Relaxed point defects in InAsS4 (I-4)

Each is one defect in a periodic cell, named by the atoms that it adds and removes. Nearby atoms may have rearranged, and its site needn't be the most stable one. Unless it was free, the lattice is the bulk crystal's, which may come from another functional.

In in place of one S atom (As8In9S31, charge -3), loosely relaxed in r2SCAN+rVV10:
48
Lattice="-11.4067 0 0 0 -11.4067 0 -5.7033 -5.7033 9.3296" pbc="T T T"
In -5.718 -11.357 0.136
In -0.097 -11.324 0.082
S -1.358 -9.443 0.952
S -1.325 -3.991 1.017
S -4.379 -7.384 1.056
S -7.177 -4.073 1.069
S -9.89 -7.174 1.176
S -10.068 -1.654 1.234
S -4.327 -1.701 1.244
S -7.114 -9.789 1.46
As -5.76 -2.96 2.285
As -11.486 -2.863 2.342
As -11.394 -8.278 2.391
As -5.603 -8.512 2.454
S -12.931 -6.765 2.932
S -6.976 -12.941 3.412
S -4.599 -4.44 3.362
S -12.862 -12.979 3.527
S -4.236 -9.867 3.482
S -10.34 -4.237 3.605
S -6.624 -7.183 3.782
In -10.811 -10.778 3.856
In -8.645 -8.766 4.294
In -13.973 -8.288 4.563
In -8.576 -14.291 4.721
In -3.04 -3.1 4.771
S -12.206 -9.448 5.703
S -9.869 -6.905 5.78
S -4.189 -6.83 5.859
S -12.818 -4.585 5.937
S -4.512 -13.073 6.046
S -9.916 -12.629 6.005
S -7.055 -10.167 5.979
S -7.128 -4.403 6.003
As -14.248 -11.531 6.454
As -8.592 -5.719 6.998
As -8.438 -11.329 7.078
As -14.217 -5.742 7.127
S -15.31 -10.035 7.786
S -13.124 -12.841 7.938
S -9.777 -15.713 8.242
S -9.75 -9.993 8.194
S -7.353 -7.09 8.167
S -15.37 -15.754 8.317
S -7.406 -12.764 8.324
S -13.064 -7.129 8.345
In -11.525 -11.477 9.129
In -16.89 -11.351 9.093

In in place of one S atom (As8In9S31, charge +2, atomic moments summing to 0.7 μB), relaxed in r2SCAN+rVV10:
48
Lattice="-11.4067 0 0 0 -11.4067 0 -5.7033 -5.7033 9.3296" pbc="T T T"
In -5.675 -5.728 0.017
In -5.821 -11.406 0.13
S -1.316 -3.902 0.911
S -1.471 -9.688 0.972
S -7.083 -4.024 1.122
S -9.951 -7.449 1.195
S -4.311 -7.444 1.163
S -4.272 -1.655 1.161
S -7.219 -9.693 1.274
S -10.017 -1.327 1.385
As -11.399 -2.818 2.216
As -11.395 -8.694 2.326
As -5.64 -2.89 2.3
As -5.737 -8.547 2.393
S -12.772 -12.899 3.346
S -12.609 -7.144 3.318
S -6.839 -12.863 3.429
S -10.275 -4.252 3.381
S -4.522 -4.325 3.493
S -4.57 -9.973 3.551
S -6.793 -7.025 3.553
In -10.922 -11.089 4.024
In -2.865 -8.465 4.538
In -8.504 -2.913 4.491
In -14.308 -2.957 4.779
In -7.783 -8.141 5.497
S -7.13 -10.467 5.648
S -9.951 -6.919 5.734
S -4.21 -12.504 5.759
S -12.8 -10.068 5.846
S -4.231 -6.815 5.793
S -12.762 -4.561 5.82
S -9.953 -12.774 5.896
S -7.231 -4.489 5.89
As -14.199 -11.397 6.975
As -8.527 -11.448 7.025
As -14.184 -5.726 6.994
As -8.771 -5.579 6.983
S -12.989 -12.831 8.049
S -7.45 -7.09 7.998
S -15.344 -15.661 8.109
S -15.405 -10.006 8.13
S -9.732 -9.999 8.07
S -9.876 -15.647 8.225
S -7.418 -12.878 8.199
S -13.07 -7.158 8.175
In -5.729 -5.603 9.144
In -17.025 -11.514 9.324

In in place of one S atom (As8In9S31, charge -2, atomic moments summing to 0.6 μB), loosely relaxed in r2SCAN+rVV10:
48
Lattice="-11.4067 0 0 0 -11.4067 0 -5.7033 -5.7033 9.3296" pbc="T T T"
In -0.103 -11.301 0.022
In -5.719 -11.421 0.071
S -1.4 -9.515 1.023
S -1.217 -3.862 0.988
S -4.402 -7.406 1.05
S -7.167 -4.065 1.07
S -9.896 -7.236 1.15
S -4.301 -1.714 1.218
S -7.117 -9.847 1.409
S -10.042 -1.379 1.472
As -5.727 -2.97 2.272
As -5.652 -8.55 2.403
As -11.428 -8.28 2.37
As -11.434 -2.769 2.396
S -12.935 -6.743 2.893
S -4.555 -4.453 3.341
S -6.907 -12.947 3.427
S -4.303 -9.854 3.517
S -12.826 -12.922 3.593
S -10.303 -4.21 3.582
S -6.799 -7.225 3.662
In -10.833 -10.653 4.081
In -8.579 -8.862 4.457
In -14.027 -8.241 4.511
In -8.52 -2.897 4.703
In -3.04 -3.083 4.775
S -12.261 -9.353 5.747
S -9.896 -7.016 5.797
S -4.23 -6.834 5.847
S -12.832 -4.608 5.902
S -4.512 -13.048 6.04
S -9.894 -12.638 5.974
S -6.995 -10.235 5.997
S -7.106 -4.456 5.971
As -14.26 -11.524 6.451
As -8.568 -5.774 6.956
As -8.434 -11.362 7.098
As -14.243 -5.748 7.095
S -15.328 -10.033 7.766
S -13.127 -12.833 7.923
S -9.78 -15.772 8.151
S -9.744 -10.001 8.172
S -7.337 -7.125 8.159
S -15.37 -15.735 8.284
S -13.113 -7.155 8.31
S -7.403 -12.763 8.369
In -11.534 -11.474 9.127
In -16.866 -11.347 9.121

In in place of one As atom (As7In9S32, charge -4), relaxed in r2SCAN+rVV10:
48
Lattice="-11.4067 0 0 0 -11.4067 0 -5.7033 -5.7033 9.3296" pbc="T T T"
In -5.597 -11.45 0.096
In -0.153 -11.413 0.056
S -7.324 -4.189 0.981
S -1.637 -9.888 1.108
S -7.075 -9.705 1.125
S -4.334 -7.389 1.104
S -9.8 -7.202 1.103
S -1.342 -4.006 1.086
S -10.022 -1.674 1.133
S -4.132 -1.531 1.261
In -11.42 -8.546 2.329
As -5.7 -8.534 2.333
As -11.38 -2.869 2.327
As -5.735 -2.901 2.357
S -4.264 -4.503 3.377
S -10.039 -10.161 3.52
S -6.867 -7.165 3.544
S -10.206 -4.231 3.538
S -12.551 -12.921 3.552
S -4.543 -9.889 3.567
S -12.734 -6.937 3.596
S -6.971 -12.633 3.706
In -8.554 -8.681 4.624
In -2.886 -2.99 4.593
In -8.559 -14.116 4.66
In -2.86 -8.394 4.674
S -4.253 -12.574 5.64
S -12.848 -10.18 5.724
S -9.956 -6.896 5.704
S -7.18 -4.483 5.793
S -10.005 -12.63 6.045
S -4.311 -6.887 6.05
S -7.107 -10.117 6.064
S -12.864 -4.438 6.064
As -14.243 -11.421 6.842
As -8.574 -5.724 6.909
As -8.543 -11.393 7.085
As -14.275 -5.681 7.133
S -13.032 -12.88 7.898
S -15.499 -9.981 7.88
S -9.847 -15.729 7.972
S -7.365 -7.156 8.002
S -7.343 -12.795 8.24
S -15.476 -15.711 8.314
S -9.745 -10.026 8.276
S -13.084 -7.102 8.289
In -16.959 -11.403 9.317
In -11.541 -11.435 9.304

In in place of one As atom (As7In9S32, charge -2), relaxed in r2SCAN+rVV10:
48
Lattice="-11.4067 0 0 0 -11.4067 0 -5.7033 -5.7033 9.3296" pbc="T T T"
In -0.152 -11.401 0.032
In -11.271 -5.724 0.044
S -1.633 -9.87 1.077
S -7.101 -9.694 1.14
S -9.779 -7.227 1.109
S -1.383 -4.016 1.105
S -10.038 -1.673 1.124
S -4.287 -7.371 1.185
S -7.116 -4.038 1.167
S -4.292 -1.635 1.214
In -11.4 -8.578 2.33
As -11.411 -2.852 2.308
As -5.71 -2.849 2.33
As -5.696 -8.552 2.353
S -12.58 -12.859 3.5
S -6.925 -12.85 3.463
S -10.037 -10.198 3.533
S -4.534 -9.935 3.547
S -10.244 -4.255 3.499
S -4.513 -4.26 3.476
S -6.869 -7.183 3.551
S -12.702 -6.959 3.603
In -8.57 -8.693 4.628
In -2.852 -8.417 4.639
In -14.249 -14.262 4.68
In -8.582 -14.256 4.686
S -12.852 -10.191 5.738
S -9.966 -6.879 5.681
S -4.259 -12.569 5.811
S -7.15 -4.51 5.844
S -4.341 -6.839 5.924
S -9.941 -12.647 5.97
S -7.072 -10.231 5.96
S -12.883 -4.447 5.981
As -14.231 -11.352 6.932
As -8.583 -5.761 6.923
As -8.499 -11.426 7.061
As -14.317 -5.679 7.062
S -9.82 -15.741 8.013
S -13.008 -12.791 8.019
S -15.417 -9.938 8.058
S -7.41 -7.188 8.051
S -9.738 -10.004 8.168
S -13.089 -7.112 8.169
S -15.455 -15.714 8.29
S -7.365 -12.812 8.278
In -11.413 -17.099 9.319
In -11.408 -11.427 9.318

In in place of one As atom (As7In9S32, charge -1, atomic moments summing to 0.7 μB), relaxed in r2SCAN+rVV10:
48
Lattice="-11.4067 0 0 0 -11.4067 0 -5.7033 -5.7033 9.3296" pbc="T T T"
In -5.727 -11.398 -0.001
In -11.317 -5.673 0.002
In -5.711 -5.725 0.003
In -0.137 -0.031 0.016
S -1.597 -9.866 1.07
S -7.112 -9.671 1.137
S -1.404 -4.012 1.13
S -10.026 -1.686 1.134
S -4.275 -7.375 1.173
S -9.769 -7.131 1.155
S -7.126 -4.027 1.155
S -4.306 -1.627 1.22
In -11.347 -8.63 2.318
As -5.685 -8.543 2.347
As -11.412 -2.853 2.318
As -5.725 -2.844 2.33
S -6.942 -12.852 3.468
S -12.573 -12.849 3.503
S -9.926 -10.202 3.498
S -4.523 -9.939 3.532
S -6.843 -7.163 3.549
S -10.265 -4.268 3.516
S -4.531 -4.257 3.476
S -12.643 -6.985 3.588
In -2.842 -8.437 4.626
In -8.583 -14.271 4.691
In -8.506 -8.663 4.675
In -2.855 -2.845 4.656
S -9.963 -6.901 5.701
S -4.276 -12.567 5.801
S -12.841 -10.196 5.77
S -9.95 -12.628 5.949
S -4.323 -6.843 5.893
S -12.881 -4.487 5.91
S -7.155 -4.522 5.859
S -7.058 -10.236 5.984
As -14.26 -11.35 6.926
As -8.59 -5.76 6.94
As -14.31 -5.686 7.044
As -8.506 -11.427 7.067
S -9.83 -15.742 8.023
S -15.437 -9.92 8.039
S -13.118 -12.795 8.12
S -7.423 -7.196 8.067
S -15.477 -15.718 8.249
S -9.75 -10.01 8.168
S -13.102 -7.113 8.167
S -7.364 -12.824 8.273
